Relaxed structures: Fm-3m Al(110) on P-1 Nb2Se9(010)

12 cells of Al(110) on 2 of Nb2Se9(010), with [1-10] along [101]; the film is strained by +3.4% and −0.2% in the plane and −0.9% along its normal. The learned potential PET-MAD placed the film on the substrate, for up to three pairs of terminations. DFT then relaxed up to 6 Å on each side of the interface, with the rest of the substrate held and the rest of the film rigid, and the same atoms of each slab alone.

The interface (Al108Nb24Se108), relaxed in r2SCAN+rVV10:
240
Lattice="-7.5689 8.4455 0 -8.8387 -8.4455 0 0 0 50.4" pbc="T T F"
Se -11.124 -5.69 6.677
Se -10.489 2.755 6.677
Se -13.126 -2.942 7.473
Se -4.922 -2.942 7.473
Se -9.073 -5.712 7.782
Se -8.438 2.734 7.782
Nb -10.682 -3.836 8.325
Nb -10.047 4.61 8.325
Se -10.579 -1.28 8.583
Se -2.376 -1.28 8.583
Se -6.278 -3.959 9.121
Se -5.643 4.487 9.121
Se -8.562 -2.669 9.189
Se -14.992 -0.459 9.184
Se -6.789 -0.459 9.184
Se -7.927 5.777 9.189
Se -12.963 0.721 9.272
Se -4.759 0.721 9.272
Nb -12.888 -1.877 9.901
Nb -4.684 -1.877 9.901
Se -11.583 -4.346 10.48
Se -10.948 4.1 10.48
Se -7.773 -5.9 11.367
Se -7.138 2.545 11.367
Se -9.502 1.44 11.461
Se -1.298 1.44 11.461
Nb -14.061 0.196 11.566
Nb -5.857 0.197 11.566
Se -13.82 -2.324 12.336
Se -5.616 -2.324 12.336
Se -11.856 -1.081 12.257
Se -3.653 -1.081 12.257
Se -12.863 2.414 12.328
Se -4.659 2.414 12.328
Se -8.345 -0.38 12.451
Se -7.71 8.066 12.451
Se -10.024 -4.025 13.586
Se -9.39 4.42 13.586
Nb -8.916 -6.406 13.727
Nb -8.281 2.039 13.727
Se -13.91 1.209 14.083
Se -5.706 1.209 14.083
Se -7.989 -4.117 14.698
Se -7.354 4.329 14.698
Se -10.367 1.082 15.043
Se -2.163 1.082 15.043
Se -4.446 -4.244 15.658
Se -3.811 4.202 15.658
Nb -10.075 -5.074 16.014
Nb -9.44 3.372 16.014
Se -8.966 -7.455 16.156
Se -8.332 0.99 16.156
Se -10.011 -2.655 17.29
Se -9.376 5.791 17.29
Se -12.74 -0.711 17.405
Se -4.536 -0.711 17.405
Se -13.062 2.997 17.413
Se -4.858 2.997 17.413
Se -6.5 -1.953 17.485
Se -5.865 6.492 17.485
Nb -12.512 -3.228 18.197
Nb -4.309 -3.228 18.197
Se -8.817 -4.473 18.251
Se -8.182 3.973 18.251
Se -11.228 -5.588 18.387
Se -10.593 2.858 18.387
Se -15.004 1.2 19.624
Se -6.8 1.2 19.624
Nb -13.719 -1.159 19.813
Nb -5.515 -1.159 19.813
Se -9.211 0.085 19.759
Se -1.007 0.085 19.759
Se -11.528 -2.434 20.526
Se -3.324 -2.434 20.526
Se -5.288 -3.677 20.605
Se -12.535 1.061 20.597
Se -4.331 1.061 20.597
Se -4.653 4.769 20.605
Se -8.017 -1.733 20.72
Se -7.382 6.713 20.72
Se -9.696 -5.378 21.855
Se -9.061 3.068 21.855
Nb -8.588 -7.759 21.996
Nb -7.953 0.686 21.996
Se -13.582 -0.144 22.352
Se -5.378 -0.144 22.352
Se -7.661 -5.469 22.967
Se -7.026 2.976 22.967
Se -10.038 -0.271 23.312
Se -1.834 -0.271 23.312
Se -11.686 2.849 23.927
Se -3.483 2.849 23.927
Nb -9.746 -6.426 24.283
Nb -9.111 2.019 24.283
Se -8.003 -0.362 24.425
Se -7.368 8.083 24.425
Se -9.682 -4.007 25.559
Se -9.047 4.438 25.559
Se -12.411 -2.063 25.674
Se -4.207 -2.063 25.674
Se -12.733 1.644 25.682
Se -4.53 1.644 25.682
Se -6.165 -3.305 25.789
Se -5.545 5.152 25.813
Nb -11.52 3.839 26.437
Se -8.494 -5.819 26.522
Nb -12.166 -4.582 26.464
Se -7.851 2.621 26.521
Se -10.177 1.525 26.66
Se -2.026 1.525 26.652
Se -6.147 -0.144 28.05
Nb -5.176 -2.604 28.149
Nb -13.377 -2.512 28.139
Se -14.377 0.033 28.103
Se -9.108 -1.407 28.176
Se -8.596 6.762 28.265
Se -12.074 -0.278 28.585
Se -12.532 3.264 28.738
Se -11.173 -3.711 28.812
Se -3.922 -0.388 28.827
Se -10.58 4.596 28.848
Se -4.245 3.386 28.859
Se -7.744 -3.167 28.959
Se -7.012 5.181 29.094
Nb -6.952 7.593 30.014
Se -9.714 -7.278 30.192
Nb -7.638 -0.822 30.175
Se -9.534 0.925 30.568
Se -5.47 -2.372 30.932
Se -13.418 -1.734 30.869
Se -6.186 1.412 30.914
Se -13.975 2.118 31.5
Al -8.1 2.234 32.158
Al -6.429 -4.129 32.546
Al -9.513 -7.486 32.551
Al -8.434 -2.311 32.642
Al -3.634 -1.789 32.637
Al -10.234 -0.265 32.642
Al -11.367 -5.293 32.722
Al -13.237 -3.36 32.709
Al -15.239 -1.204 32.737
Al -9.315 4.61 32.674
Al -5.408 0.31 32.856
Al -12.05 1.721 32.853
Al -8.949 -4.844 33.927
Al -14.685 1.401 33.93
Al -10.841 -2.753 33.964
Al -12.731 -0.688 34.045
Al -3.027 0.699 33.971
Al -6.858 4.856 33.99
Al -8.796 7.025 34.031
Al -7.92 0.069 34.116
Al -4.951 2.798 34.091
Al -11.697 4.267 34.078
Al -6.042 -1.991 34.197
Al -9.814 2.166 34.184
Al -9.491 -7.357 35.412
Al -11.38 -5.237 35.446
Al -6.582 -4.558 35.388
Al -7.37 2.522 35.413
Al -9.272 4.618 35.446
Al -13.288 -3.128 35.456
Al -8.464 -2.419 35.455
Al -3.605 -1.7 35.47
Al -15.2 -1.048 35.46
Al -10.344 -0.305 35.477
Al -5.499 0.432 35.536
Al -12.29 1.794 35.498
Al -8.979 -4.879 36.819
Al -10.872 -2.767 36.824
Al -12.783 -0.668 36.842
Al -3.076 0.771 36.836
Al -14.681 1.438 36.834
Al -11.73 4.271 36.827
Al -6.868 4.975 36.826
Al -6.044 -2.065 36.889
Al -7.93 0.062 36.855
Al -9.807 2.167 36.89
Al -4.97 2.871 36.866
Al -8.761 7.087 36.856
Al -9.512 -7.339 38.222
Al -11.404 -5.228 38.222
Al -6.566 -4.524 38.222
Al -13.296 -3.116 38.222
Al -8.458 -2.413 38.222
Al -3.619 -1.709 38.222
Al -15.189 -1.005 38.222
Al -10.35 -0.301 38.222
Al -5.512 0.403 38.222
Al -12.242 1.81 38.222
Al -7.404 2.514 38.222
Al -9.296 4.625 38.222
Al -8.986 -4.878 39.647
Al -10.878 -2.767 39.647
Al -6.04 -2.063 39.647
Al -12.771 -0.656 39.647
Al -7.932 0.048 39.647
Al -3.094 0.752 39.647
Al -14.663 1.456 39.647
Al -9.824 2.16 39.647
Al -4.986 2.863 39.647
Al -11.717 4.271 39.647
Al -6.878 4.975 39.647
Al -8.77 7.086 39.647
Al -9.511 -7.343 40.993
Al -11.403 -5.232 40.993
Al -6.565 -4.528 40.993
Al -13.296 -3.12 40.993
Al -8.457 -2.417 40.993
Al -3.619 -1.713 40.993
Al -15.188 -1.009 40.993
Al -10.35 -0.305 40.993
Al -5.511 0.399 40.993
Al -12.242 1.806 40.993
Al -7.403 2.51 40.993
Al -9.296 4.621 40.993
Al -8.985 -4.881 42.463
Al -10.877 -2.77 42.463
Al -6.039 -2.066 42.463
Al -12.769 -0.658 42.463
Al -7.931 0.045 42.463
Al -3.092 0.749 42.463
Al -14.662 1.453 42.463
Al -9.823 2.157 42.463
Al -4.985 2.86 42.463
Al -11.715 4.268 42.463
Al -6.877 4.972 42.463
Al -8.769 7.083 42.463
Al -9.51 -7.346 43.738
Al -11.402 -5.235 43.738
Al -6.564 -4.531 43.738
Al -13.295 -3.123 43.738
Al -8.456 -2.419 43.738
Al -3.618 -1.716 43.738
Al -15.187 -1.012 43.738
Al -10.348 -0.308 43.738
Al -5.51 0.396 43.738
Al -12.241 1.803 43.738
Al -7.402 2.507 43.738
Al -9.294 4.618 43.738

The strained slab of Fm-3m Al(110) alone (Al108), relaxed in r2SCAN+rVV10:
108
Lattice="-7.5689 8.4455 0 -8.8387 -8.4455 0 0 0 25.6" pbc="T T F"
Al -9.507 -7.336 7.275
Al -11.399 -5.225 7.275
Al -6.56 -4.521 7.276
Al -13.291 -3.114 7.275
Al -8.452 -2.41 7.275
Al -3.614 -1.706 7.275
Al -15.183 -1.002 7.276
Al -10.345 -0.299 7.275
Al -5.506 0.405 7.275
Al -12.237 1.813 7.275
Al -7.399 2.516 7.275
Al -9.291 4.628 7.275
Al -8.979 -4.873 8.589
Al -10.871 -2.761 8.589
Al -6.033 -2.058 8.589
Al -12.764 -0.65 8.589
Al -7.925 0.054 8.589
Al -3.087 0.758 8.589
Al -14.656 1.462 8.589
Al -9.818 2.165 8.589
Al -4.979 2.869 8.589
Al -11.71 4.276 8.589
Al -6.871 4.98 8.589
Al -8.764 7.092 8.589
Al -9.507 -7.334 10.02
Al -11.399 -5.223 10.02
Al -6.561 -4.519 10.02
Al -13.291 -3.111 10.02
Al -8.453 -2.408 10.02
Al -3.615 -1.704 10.02
Al -15.184 -1 10.02
Al -10.345 -0.296 10.02
Al -5.507 0.408 10.02
Al -12.237 1.815 10.02
Al -7.399 2.519 10.02
Al -9.291 4.63 10.02
Al -8.98 -4.87 11.41
Al -10.872 -2.758 11.41
Al -6.034 -2.054 11.41
Al -12.765 -0.647 11.41
Al -7.926 0.057 11.41
Al -3.088 0.761 11.41
Al -14.657 1.464 11.41
Al -9.818 2.168 11.41
Al -4.98 2.872 11.41
Al -11.711 4.28 11.41
Al -6.872 4.983 11.41
Al -8.764 7.095 11.41
Al -9.508 -7.331 12.794
Al -11.4 -5.219 12.794
Al -6.561 -4.516 12.794
Al -13.292 -3.108 12.794
Al -8.454 -2.404 12.794
Al -3.615 -1.7 12.794
Al -15.184 -0.997 12.794
Al -10.346 -0.293 12.794
Al -5.507 0.411 12.794
Al -12.238 1.818 12.794
Al -7.399 2.522 12.794
Al -9.292 4.634 12.794
Al -8.982 -4.87 14.218
Al -10.874 -2.759 14.218
Al -6.035 -2.055 14.218
Al -12.766 -0.647 14.218
Al -7.928 0.057 14.218
Al -3.089 0.76 14.218
Al -14.658 1.464 14.218
Al -9.82 2.168 14.218
Al -4.981 2.872 14.218
Al -11.712 4.279 14.218
Al -6.874 4.983 14.218
Al -8.766 7.094 14.218
Al -9.507 -7.335 15.565
Al -11.399 -5.224 15.565
Al -6.561 -4.52 15.565
Al -13.291 -3.112 15.565
Al -8.453 -2.408 15.565
Al -3.614 -1.705 15.565
Al -15.183 -1.001 15.565
Al -10.345 -0.297 15.565
Al -5.506 0.407 15.565
Al -12.237 1.814 15.565
Al -7.399 2.518 15.565
Al -9.291 4.629 15.565
Al -8.98 -4.873 17.034
Al -10.873 -2.762 17.034
Al -6.034 -2.058 17.034
Al -12.765 -0.65 17.034
Al -7.926 0.054 17.034
Al -3.088 0.757 17.034
Al -14.657 1.461 17.034
Al -9.819 2.165 17.034
Al -4.98 2.869 17.034
Al -11.711 4.276 17.034
Al -6.872 4.98 17.034
Al -8.765 7.091 17.034
Al -9.506 -7.338 18.309
Al -11.398 -5.226 18.309
Al -6.559 -4.523 18.309
Al -13.29 -3.115 18.309
Al -8.452 -2.411 18.309
Al -3.613 -1.707 18.309
Al -15.182 -1.004 18.309
Al -10.344 -0.3 18.309
Al -5.505 0.404 18.309
Al -12.236 1.811 18.309
Al -7.398 2.515 18.309
Al -9.29 4.627 18.309
